Relaxed crystal structures

MoNi2Si2 (R-3m), relaxed in r2SCAN:
{"group": "R-3m", "cell": {"a": 3.827, "c": 14.495}, "sites": [["Mo", "3a", 0, 0, 0], ["Ni", "6c", 0, 0, 0.2081], ["Si", "6c", 0, 0, 0.4174]]}

MoNi2Si2 (Pbcm), relaxed in r2SCAN:
{"group": "Pbcm", "cell": {"a": 7.021, "b": 6.94, "c": 4.932}, "sites": [["Mo", "4d", 0.2655, 0.3692, 0.25], ["Ni", "4c", 0.6273, 0.25, 0], ["Ni", "4d", 0.1099, 0.0095, 0.25], ["Si", "4c", 0.9573, 0.25, 0], ["Si", "4d", 0.4271, 0.047, 0.25]]}

MoNi2Si2 (I4/mmm), relaxed in r2SCAN:
{"group": "I4/mmm", "cell": {"a": 2.887, "c": 14.345}, "sites": [["Mo", "2a", 0, 0, 0], ["Ni", "4e", 0, 0, 0.1972], ["Si", "4e", 0, 0, 0.3781]]}

MoNi2Si2 (Ibam), relaxed in r2SCAN:
{"group": "Ibam", "cell": {"a": 14.403, "b": 6.87, "c": 4.945}, "sites": [["Mo", "8j", 0.1391, 0.1227, 0], ["Ni", "8j", 0.0592, 0.7428, 0], ["Ni", "8f", 0.3182, 0, 0.25], ["Si", "8j", 0.2136, 0.7984, 0], ["Si", "4a", 0, 0, 0.25], ["Si", "4b", 0.5, 0, 0.25]]}

MoNi2Si2 (Cmc21), relaxed in r2SCAN:
{"group": "Cmc2_1", "cell": {"a": 3.518, "b": 12.778, "c": 5.701}, "sites": [["Mo", "4a", 0, 0.0214, 0.975], ["Si", "4a", 0, 0.5731, 0.256], ["Ni", "4a", 0, 0.6354, 0.6556], ["Ni", "4a", 0, 0.1799, 0.3151], ["Si", "4a", 0, 0.2096, 0.8973]]}

MoNi2Si2 (P21/m), relaxed in r2SCAN:
{"group": "P2_1/m", "cell": {"a": 5.876, "b": 3.498, "c": 48.656, "beta": 89.97}, "sites": [["Ni", "2e", 0.1494, 0.25, 0.0095], ["Si", "2e", 0.7752, 0.25, 0.0185], ["Mo", "2e", 0.4751, 0.75, 0.025], ["Mo", "2e", 0.9746, 0.75, 0.0487], ["Si", "2e", 0.2751, 0.25, 0.0552], ["Ni", "2e", 0.6491, 0.25, 0.0642], ["Ni", "2e", 0.3495, 0.75, 0.0832], ["Si", "2e", 0.7234, 0.75, 0.0922], ["Mo", "2e", 0.024, 0.25, 0.0987], ["Mo", "2e", 0.5235, 0.25, 0.1224], ["Si", "2e", 0.2237, 0.75, 0.129], ["Ni", "2e", 0.8493, 0.75, 0.1379], ["Ni", "2e", 0.1492, 0.25, 0.1569], ["Si", "2e", 0.7746, 0.25, 0.1658], ["Mo", "2e", 0.4733, 0.75, 0.1726], ["Mo", "2e", 0.9756, 0.75, 0.1957], ["Si", "2e", 0.271, 0.25, 0.2032], ["Ni", "2e", 0.6509, 0.25, 0.2114], ["Ni", "2e", 0.3509, 0.75, 0.2299], ["Si", "2e", 0.7311, 0.75, 0.2398], ["Mo", "2e", 0.0216, 0.25, 0.2486], ["Mo", "2e", 0.53, 0.25, 0.2672], ["Si", "2e", 0.2335, 0.75, 0.2759], ["Ni", "2e", 0.8362, 0.75, 0.2936], ["Ni", "2e", 0.1639, 0.25, 0.3027], ["Si", "2e", 0.5972, 0.25, 0.3162], ["Si", "2e", 0.077, 0.75, 0.3316], ["Ni", "2e", 0.6993, 0.75, 0.3473], ["Ni", "2e", 0.3054, 0.25, 0.3502], ["Si", "2e", 0.9151, 0.25, 0.3674], ["Si", "2e", 0.4179, 0.75, 0.3807], ["Ni", "2e", 0.7989, 0.75, 0.3983], ["Ni", "2e", 0.2011, 0.25, 0.3999], ["Si", "2e", 0.5849, 0.25, 0.4178], ["Si", "2e", 0.0839, 0.75, 0.4309], ["Ni", "2e", 0.7, 0.75, 0.4488], ["Ni", "2e", 0.3004, 0.25, 0.4501], ["Si", "2e", 0.9159, 0.25, 0.4682], ["Si", "2e", 0.4162, 0.75, 0.4814], ["Ni", "2e", 0.8011, 0.75, 0.4994]]}

MoNi2Si2 (P21/c), relaxed in r2SCAN:
{"group": "P2_1/c", "cell": {"a": 7.044, "b": 6.927, "c": 4.896, "beta": 95.91}, "sites": [["Mo", "4e", 0.2416, 0.1311, 0.2794], ["Ni", "4e", 0.1298, 0.7507, 0.0215], ["Ni", "4e", 0.3763, -0.0142, 0.8053], ["Si", "4e", 0.0692, 0.0461, 0.7567], ["Si", "4e", 0.4398, 0.6807, 0.9086]]}

MoNi2Si2 (Pbca), relaxed in r2SCAN:
{"group": "Pbca", "cell": {"a": 14.024, "b": 6.921, "c": 4.899}, "sites": [["Mo", "8c", 0.8708, 0.1309, 0.319], ["Ni", "8c", 0.8147, 0.7492, 0.0749], ["Ni", "8c", 0.9382, 0.9857, 0.8233], ["Si", "8c", 0.7847, 0.0462, 0.8232], ["Si", "8c", 0.9696, 0.6803, 0.9168]]}

MoNi2Si2 (C2/c), relaxed in r2SCAN:
{"group": "C2/c", "cell": {"a": 8.245, "b": 14.539, "c": 4.905, "beta": 123.62}, "sites": [["Mo", "8f", 0.1238, 0.1388, 0.1188], ["Ni", "4e", 0, 0.3152, 0.25], ["Ni", "4e", 0, 0.6876, 0.25], ["Ni", "8f", 0.2419, 0.4431, 0.2654], ["Si", "4e", 0, 0.528, 0.25], ["Si", "4e", 0, 0.9992, 0.25], ["Si", "8f", 0.2027, 0.212, 0.6953]]}
